Relaxed surfaces of Cr (Pm-3n)

Miller indices refer to the conventional cell with roughly a = 4.5 Å. A slab's termination, or an adsorbate's site, needn't be the most stable one. Unless it was free, the lattice is the bulk crystal's, which may come from another functional.

A (100) slab with H added as an adsorbate (Cr32H), relaxed in r2SCAN with the first 17 atoms held:
33
Lattice="6.3762 0 0 0 6.3762 0 0 0 23.2974" pbc="T T F"
Cr 1.594 1.594 6.08
Cr 0.007 0.007 7.008
Cr 3.181 3.181 7.008
Cr 3.993 0.825 7.153
Cr 5.571 2.363 7.153
Cr 0.825 3.993 7.153
Cr 2.363 5.571 7.153
Cr 4.782 4.782 7.9
Cr 1.594 1.594 8.145
Cr 3.187 0.001 9.295
Cr 5.599 0.775 9.284
Cr 3.966 2.413 9.284
Cr 0.001 3.187 9.295
Cr 2.413 3.966 9.284
Cr 0.775 5.599 9.284
Cr 4.782 4.782 10.275
Cr 1.594 1.594 10.522
Cr 3.968 0.779 11.509
Cr 5.591 2.401 11.51
Cr 3.184 3.184 11.496
Cr 0.779 3.967 11.509
Cr 2.401 5.591 11.51
Cr 6.369 6.369 11.53
Cr 4.775 4.774 12.642
Cr 1.587 1.586 12.859
Cr 3.997 2.361 13.641
Cr 2.361 3.996 13.641
Cr 5.533 0.819 13.688
Cr 0.82 5.532 13.688
Cr 6.358 3.164 13.76
Cr 3.165 6.357 13.759
Cr 4.791 4.788 14.686
H 6.098 6.096 15.038

A (100) slab with H added as an adsorbate (Cr32H), relaxed in r2SCAN with the first 17 atoms held:
33
Lattice="6.3762 0 0 0 6.3762 0 0 0 23.2974" pbc="T T F"
Cr 1.594 1.594 6.08
Cr 0.007 0.007 7.008
Cr 3.181 3.181 7.008
Cr 3.993 0.825 7.153
Cr 5.571 2.363 7.153
Cr 0.825 3.993 7.153
Cr 2.363 5.571 7.153
Cr 4.782 4.782 7.9
Cr 1.594 1.594 8.145
Cr 3.187 0.001 9.295
Cr 5.599 0.775 9.284
Cr 3.966 2.413 9.284
Cr 0.001 3.187 9.295
Cr 2.413 3.966 9.284
Cr 0.775 5.599 9.284
Cr 4.782 4.782 10.275
Cr 1.594 1.594 10.522
Cr 0 0.005 11.498
Cr 3.962 0.78 11.512
Cr 5.6 2.41 11.518
Cr 3.19 3.179 11.502
Cr 0.779 3.959 11.507
Cr 2.411 5.593 11.508
Cr 4.774 4.789 12.639
Cr 1.621 1.549 12.936
Cr 5.534 0.811 13.649
Cr 2.378 4.03 13.643
Cr 0.79 5.56 13.629
Cr 4.032 2.382 13.651
Cr 6.366 3.214 13.795
Cr 3.205 6.355 13.777
H 1.602 2.597 14.423
Cr 4.842 4.737 14.712

A (100) slab with H added as an adsorbate (Cr32H), relaxed in r2SCAN with the first 17 atoms held:
33
Lattice="6.3762 0 0 0 6.3762 0 0 0 23.2974" pbc="T T F"
Cr 1.594 1.594 6.08
Cr 0.007 0.007 7.008
Cr 3.181 3.181 7.008
Cr 3.993 0.825 7.153
Cr 5.571 2.363 7.153
Cr 0.825 3.993 7.153
Cr 2.363 5.571 7.153
Cr 4.782 4.782 7.9
Cr 1.594 1.594 8.145
Cr 3.187 0.001 9.295
Cr 5.599 0.775 9.284
Cr 3.966 2.413 9.284
Cr 0.001 3.187 9.295
Cr 2.413 3.966 9.284
Cr 0.775 5.599 9.284
Cr 4.782 4.782 10.275
Cr 1.594 1.594 10.522
Cr 3.968 0.777 11.521
Cr 5.596 2.411 11.521
Cr 3.192 3.192 11.509
Cr 0.777 3.968 11.521
Cr 2.411 5.596 11.521
Cr 6.372 6.372 11.509
Cr 4.782 4.782 12.669
Cr 1.594 1.594 12.847
Cr 5.54 0.811 13.659
Cr 4.025 2.377 13.659
Cr 2.377 4.025 13.659
Cr 0.811 5.54 13.659
Cr 3.175 0.013 13.8
Cr 0.013 3.175 13.8
H 1.594 1.594 14.549
Cr 4.782 4.782 14.718

A (100) slab with OH added as an adsorbate (Cr32HO), relaxed in r2SCAN with the first 17 atoms held:
34
Lattice="6.3762 0 0 0 6.3762 0 0 0 23.2974" pbc="T T F"
Cr 1.594 1.594 6.08
Cr 0.007 0.007 7.008
Cr 3.181 3.181 7.008
Cr 3.993 0.825 7.153
Cr 5.571 2.363 7.153
Cr 0.825 3.993 7.153
Cr 2.363 5.571 7.153
Cr 4.782 4.782 7.9
Cr 1.594 1.594 8.145
Cr 3.187 0.001 9.295
Cr 5.599 0.775 9.284
Cr 3.966 2.413 9.284
Cr 0.001 3.187 9.295
Cr 2.413 3.966 9.284
Cr 0.775 5.599 9.284
Cr 4.782 4.782 10.275
Cr 1.594 1.594 10.522
Cr 3.976 0.781 11.503
Cr 5.58 2.396 11.509
Cr 3.182 3.182 11.5
Cr 0.781 3.977 11.502
Cr 2.396 5.58 11.509
Cr 6.363 6.363 11.559
Cr 4.774 4.774 12.644
Cr 1.563 1.563 12.818
Cr 3.969 2.344 13.642
Cr 2.343 3.969 13.642
Cr 5.489 0.847 13.737
Cr 6.345 3.142 13.722
Cr 0.847 5.488 13.735
Cr 3.141 6.345 13.723
Cr 4.797 4.798 14.692
O 6.138 6.138 15.307
H 0.119 0.114 16.127

A (100) slab with OH added as an adsorbate (Cr32HO), relaxed in r2SCAN with the first 17 atoms held:
34
Lattice="6.3762 0 0 0 6.3762 0 0 0 23.2974" pbc="T T F"
Cr 1.594 1.594 6.08
Cr 0.007 0.007 7.008
Cr 3.181 3.181 7.008
Cr 3.993 0.825 7.153
Cr 5.571 2.363 7.153
Cr 0.825 3.993 7.153
Cr 2.363 5.571 7.153
Cr 4.782 4.782 7.9
Cr 1.594 1.594 8.145
Cr 3.187 0.001 9.295
Cr 5.599 0.775 9.284
Cr 3.966 2.413 9.284
Cr 0.001 3.187 9.295
Cr 2.413 3.966 9.284
Cr 0.775 5.599 9.284
Cr 4.782 4.782 10.275
Cr 1.594 1.594 10.522
Cr 6.373 0.002 11.494
Cr 3.203 3.174 11.502
Cr 0.787 3.953 11.49
Cr 2.414 5.604 11.491
Cr 3.958 0.775 11.553
Cr 5.6 2.414 11.567
Cr 4.793 4.771 12.642
Cr 1.569 1.627 12.894
Cr 2.381 4.036 13.57
Cr 0.783 5.554 13.616
Cr 5.577 0.718 13.656
Cr 3.184 0.014 13.797
Cr 3.962 2.394 13.758
Cr 0.082 3.17 13.845
Cr 4.774 4.831 14.699
O 5.136 2.926 15.328
H 5.206 2.414 16.141

A (100) slab with N added as an adsorbate (Cr32N), relaxed in r2SCAN with the first 17 atoms held:
33
Lattice="6.3762 0 0 0 6.3762 0 0 0 23.2974" pbc="T T F"
Cr 1.594 1.594 6.08
Cr 0.007 0.007 7.008
Cr 3.181 3.181 7.008
Cr 3.993 0.825 7.153
Cr 5.571 2.363 7.153
Cr 0.825 3.993 7.153
Cr 2.363 5.571 7.153
Cr 4.782 4.782 7.9
Cr 1.594 1.594 8.145
Cr 3.187 0.001 9.295
Cr 5.599 0.775 9.284
Cr 3.966 2.413 9.284
Cr 0.001 3.187 9.295
Cr 2.413 3.966 9.284
Cr 0.775 5.599 9.284
Cr 4.782 4.782 10.275
Cr 1.594 1.594 10.522
Cr 3.974 0.783 11.535
Cr 5.586 2.419 11.537
Cr 3.211 3.199 11.537
Cr 0.778 3.967 11.497
Cr 2.413 5.589 11.474
Cr 0.006 6.371 11.481
Cr 4.765 4.781 12.661
Cr 1.615 1.624 12.831
Cr 2.469 3.964 13.642
Cr 0.83 5.452 13.595
Cr 3.068 0.014 13.728
Cr 5.707 0.779 13.657
Cr 4.021 2.369 13.837
Cr 6.337 3.228 13.765
Cr 4.764 5.02 14.758
N 4.34 0.586 14.889

A (100) slab with N added as an adsorbate (Cr32N), relaxed in r2SCAN with the first 17 atoms held:
33
Lattice="6.3762 0 0 0 6.3762 0 0 0 23.2974" pbc="T T F"
Cr 1.594 1.594 6.08
Cr 0.007 0.007 7.008
Cr 3.181 3.181 7.008
Cr 3.993 0.825 7.153
Cr 5.571 2.363 7.153
Cr 0.825 3.993 7.153
Cr 2.363 5.571 7.153
Cr 4.782 4.782 7.9
Cr 1.594 1.594 8.145
Cr 3.187 0.001 9.295
Cr 5.599 0.775 9.284
Cr 3.966 2.413 9.284
Cr 0.001 3.187 9.295
Cr 2.413 3.966 9.284
Cr 0.775 5.599 9.284
Cr 4.782 4.782 10.275
Cr 1.594 1.594 10.522
Cr 3.973 0.779 11.509
Cr 5.59 2.399 11.501
Cr 3.189 3.189 11.499
Cr 0.779 3.973 11.509
Cr 2.399 5.59 11.501
Cr 6.361 6.361 11.558
Cr 4.764 4.764 12.589
Cr 1.57 1.57 12.791
Cr 3.965 2.382 13.636
Cr 2.382 3.965 13.636
Cr 5.51 0.863 13.741
Cr 6.35 3.154 13.739
Cr 0.863 5.51 13.741
Cr 3.154 6.35 13.739
Cr 4.822 4.822 14.774
N 6.042 6.042 15.064
